Relaxed structures: P-3m1 TiTe2(0001) on Fm-3m Au(111)

7 cells of TiTe2(0001) on 12 of Au(111), with [5-4-10] along [1-21]; the film is strained by +0.6% and +0.6% in the plane and −0.4% along its normal. The learned potential PET-MAD placed the film on the substrate, for up to three pairs of terminations. DFT then relaxed up to 6 Å on each side of the interface, with the rest of the substrate held and the rest of the film rigid, and the same atoms of each slab alone.

The interface (60 Au, 28 Te and 14 Ti atoms), relaxed in r2SCAN+rVV10:
102
Lattice="0 10.0714 0 -8.722 -5.0357 0 0 0 35.84" pbc="T T F"
Au -8.721 -3.36 6.817
Au -7.267 -0.842 6.817
Au -4.359 -0.842 6.817
Au -8.721 1.676 6.817
Au -5.813 1.676 6.817
Au -2.906 1.676 6.817
Au -7.267 4.194 6.817
Au -4.359 4.194 6.817
Au -1.452 4.194 6.817
Au -5.813 6.712 6.817
Au -2.906 6.712 6.817
Au -1.452 9.229 6.817
Au -7.268 -2.522 9.245
Au -5.814 -0.004 9.245
Au -2.907 -0.004 9.245
Au -7.268 2.514 9.245
Au -4.361 2.514 9.245
Au -1.453 2.514 9.245
Au -5.814 5.032 9.245
Au -2.907 5.032 9.245
Au 0 5.032 9.245
Au -4.361 7.549 9.245
Au -1.453 7.55 9.245
Au 0 10.067 9.245
Au -7.268 -4.196 11.616
Au -5.815 -1.679 11.616
Au -2.907 -1.679 11.616
Au -7.268 0.839 11.616
Au -4.361 0.839 11.616
Au -1.454 0.839 11.616
Au -5.815 3.357 11.616
Au -2.907 3.357 11.616
Au 0 3.357 11.616
Au -4.361 5.875 11.616
Au -1.454 5.875 11.616
Au 0 8.393 11.616
Au -7.233 -0.845 13.948
Au -8.698 1.655 13.939
Au -0.004 1.679 13.941
Au -5.802 6.68 13.937
Au -2.905 6.694 13.925
Au -1.446 9.233 13.932
Au -4.328 -0.829 13.976
Au -5.794 1.657 14.037
Au -2.904 1.689 14.018
Au -7.256 4.152 13.972
Au -4.373 4.173 14.016
Au -1.468 4.193 13.964
Au -1.435 7.533 16.245
Au -7.224 -2.545 16.27
Au -8.671 -0.025 16.295
Au -8.714 5.037 16.285
Au -4.329 7.511 16.286
Au -5.748 -0.065 16.392
Au -2.837 -0.005 16.372
Au -7.281 2.474 16.388
Au -4.335 2.517 16.42
Au -1.389 2.553 16.369
Au -5.847 5.017 16.379
Au -2.89 5.047 16.359
Te -5.572 -0.858 19.115
Te -1.858 -0.172 19.093
Te -8.018 2.004 19.106
Te -0.59 3.396 19.079
Te -6.771 5.557 19.089
Te -3.067 6.262 19.077
Te -4.315 2.68 19.172
Ti -7.221 -2.345 20.766
Ti -3.487 -1.631 20.789
Ti -5.987 1.26 20.845
Ti -2.227 1.964 20.823
Ti -8.466 4.144 20.786
Ti -4.718 4.859 20.819
Ti -0.988 5.564 20.779
Te -7.647 -0.204 22.448
Te -0.136 1.251 22.447
Te -5.141 7.019 22.446
Te -1.396 7.721 22.425
Te -3.885 0.518 22.466
Te -6.394 3.428 22.468
Te -2.632 4.135 22.459
Te -5.537 -0.904 25.662
Te -1.799 -0.185 25.662
Te -8.029 1.973 25.662
Te -4.291 2.692 25.662
Te -0.553 3.412 25.662
Te -6.783 5.57 25.662
Te -3.045 6.289 25.662
Ti -7.185 -2.347 27.358
Ti -3.447 -1.628 27.358
Ti -5.939 1.25 27.358
Ti -2.201 1.969 27.358
Ti -8.431 4.127 27.358
Ti -4.693 4.846 27.358
Ti -0.955 5.566 27.358
Te -7.61 -0.188 29.06
Te -3.872 0.531 29.06
Te -0.134 1.251 29.06
Te -6.364 3.409 29.06
Te -2.626 4.128 29.06
Te -5.118 7.006 29.06
Te -1.38 7.725 29.06

The strained slab of P-3m1 TiTe2(0001) alone (28 Te and 14 Ti atoms), relaxed in r2SCAN+rVV10:
42
Lattice="0 10.0714 0 -8.722 -5.0357 0 0 0 23.04" pbc="T T F"
Te -5.555 -0.897 6.526
Te -1.818 -0.177 6.526
Te -8.048 1.981 6.526
Te -4.31 2.7 6.525
Te -0.572 3.42 6.526
Te -6.801 5.578 6.525
Te -3.064 6.297 6.525
Ti -7.213 -2.334 8.222
Ti -3.473 -1.616 8.222
Ti -5.965 1.262 8.222
Ti -2.229 1.981 8.222
Ti -8.457 4.14 8.222
Ti -4.72 4.86 8.222
Ti -0.982 5.579 8.222
Te -7.624 -0.179 9.899
Te -3.885 0.539 9.899
Te -0.148 1.259 9.899
Te -6.378 3.417 9.899
Te -2.639 4.136 9.899
Te -5.132 7.014 9.899
Te -1.393 7.733 9.899
Te -5.551 -0.894 13.091
Te -1.812 -0.174 13.091
Te -8.043 1.984 13.091
Te -4.304 2.703 13.091
Te -0.566 3.423 13.091
Te -6.796 5.581 13.091
Te -3.058 6.3 13.091
Ti -7.199 -2.337 14.787
Ti -3.461 -1.617 14.787
Ti -5.953 1.26 14.787
Ti -2.215 1.98 14.787
Ti -8.445 4.138 14.787
Ti -4.707 4.857 14.787
Ti -0.969 5.577 14.787
Te -7.624 -0.177 16.489
Te -3.886 0.542 16.489
Te -0.148 1.262 16.489
Te -6.378 3.42 16.489
Te -2.64 4.139 16.489
Te -5.132 7.016 16.489
Te -1.394 7.736 16.489
